Relaxed structures: Im-3m Cr(100) on Fm-3m Pd(100)

4 cells of Cr(100) on 5 of Pd(100), with [001] along [01-3]; the film is strained by +4.4% and +4.4% in the plane and −4.9% along its normal. The learned potential PET-MAD placed the film on the substrate, for up to three pairs of terminations. DFT then relaxed up to 6 Å on each side of the interface, with the rest of the substrate held and the rest of the film rigid, and the same atoms of each slab alone.

The interface (Cr32Pd30), relaxed in r2SCAN+rVV10:
62
Lattice="2.7557 5.5115 0 -5.5115 2.7557 0 0 0 34.56" pbc="T T F"
Pd -1.376 1.379 6.573
Pd -4.132 4.134 6.573
Pd -1.376 4.134 6.573
Pd 1.38 4.134 6.573
Pd -1.376 6.89 6.573
Pd -5.511 2.756 8.493
Pd -2.755 2.756 8.493
Pd 0.001 2.756 8.493
Pd -2.755 5.512 8.493
Pd 0.001 5.512 8.493
Pd -1.377 1.379 10.425
Pd -4.132 4.135 10.425
Pd -1.377 4.135 10.425
Pd 1.379 4.135 10.425
Pd -1.377 6.891 10.425
Pd -2.741 2.779 12.346
Pd -0.018 2.772 12.348
Pd -2.733 5.503 12.346
Pd -0.011 5.493 12.348
Pd 0 0.004 12.379
Pd -1.455 1.453 14.249
Pd -4.061 4.215 14.245
Pd -1.301 6.827 14.248
Pd 1.314 4.06 14.253
Pd -1.375 4.141 14.56
Pd 0.004 0.013 15.77
Pd -0.684 2.335 16.664
Pd -3.191 3.466 16.668
Pd 0.439 4.845 16.664
Pd -2.063 5.966 16.668
Cr 0.004 0.021 18.195
Cr -2.751 1.401 18.165
Cr 1.38 2.781 18.165
Cr -1.372 4.151 18.358
Cr -0.682 2.079 19.61
Cr -3.45 3.465 19.61
Cr 0.702 4.848 19.61
Cr -2.065 6.231 19.609
Cr 0.004 0.023 21.088
Cr -2.752 1.401 21.084
Cr 1.382 2.779 21.084
Cr -1.374 4.157 21.128
Cr -0.685 2.088 22.542
Cr -3.443 3.468 22.542
Cr 0.696 4.846 22.542
Cr -2.063 6.226 22.542
Cr 0.004 0.024 24.037
Cr -2.752 1.401 24.037
Cr 1.382 2.779 24.037
Cr -1.374 4.157 24.037
Cr -0.685 2.09 25.441
Cr -3.44 3.468 25.441
Cr 0.693 4.846 25.441
Cr -2.063 6.224 25.441
Cr 0.004 0.024 26.844
Cr -2.752 1.401 26.844
Cr 1.382 2.779 26.844
Cr -1.374 4.157 26.844
Cr -0.685 2.09 28.248
Cr -3.44 3.468 28.248
Cr 0.693 4.846 28.248
Cr -2.063 6.224 28.248

The strained slab of Im-3m Cr(100) alone (Cr32), relaxed in r2SCAN+rVV10:
32
Lattice="2.7557 5.5115 0 -5.5115 2.7557 0 0 0 23.04" pbc="T T F"
Cr 0.004 0.024 6.365
Cr -2.752 1.402 6.365
Cr 1.381 2.78 6.365
Cr -1.374 4.158 6.365
Cr -0.685 2.091 7.793
Cr -3.441 3.469 7.793
Cr 0.693 4.847 7.793
Cr -2.063 6.224 7.793
Cr 0.004 0.024 9.28
Cr -2.752 1.402 9.28
Cr 1.382 2.78 9.28
Cr -1.374 4.158 9.28
Cr -0.685 2.091 10.736
Cr -3.441 3.469 10.736
Cr 0.693 4.847 10.736
Cr -2.063 6.224 10.736
Cr 0.004 0.024 12.222
Cr -2.752 1.402 12.222
Cr 1.382 2.78 12.222
Cr -1.374 4.158 12.222
Cr -0.685 2.091 13.626
Cr -3.441 3.469 13.626
Cr 0.693 4.847 13.626
Cr -2.063 6.224 13.626
Cr 0.004 0.024 15.029
Cr -2.752 1.402 15.029
Cr 1.382 2.78 15.029
Cr -1.374 4.158 15.029
Cr -0.685 2.091 16.433
Cr -3.441 3.469 16.433
Cr 0.693 4.847 16.433
Cr -2.063 6.224 16.433
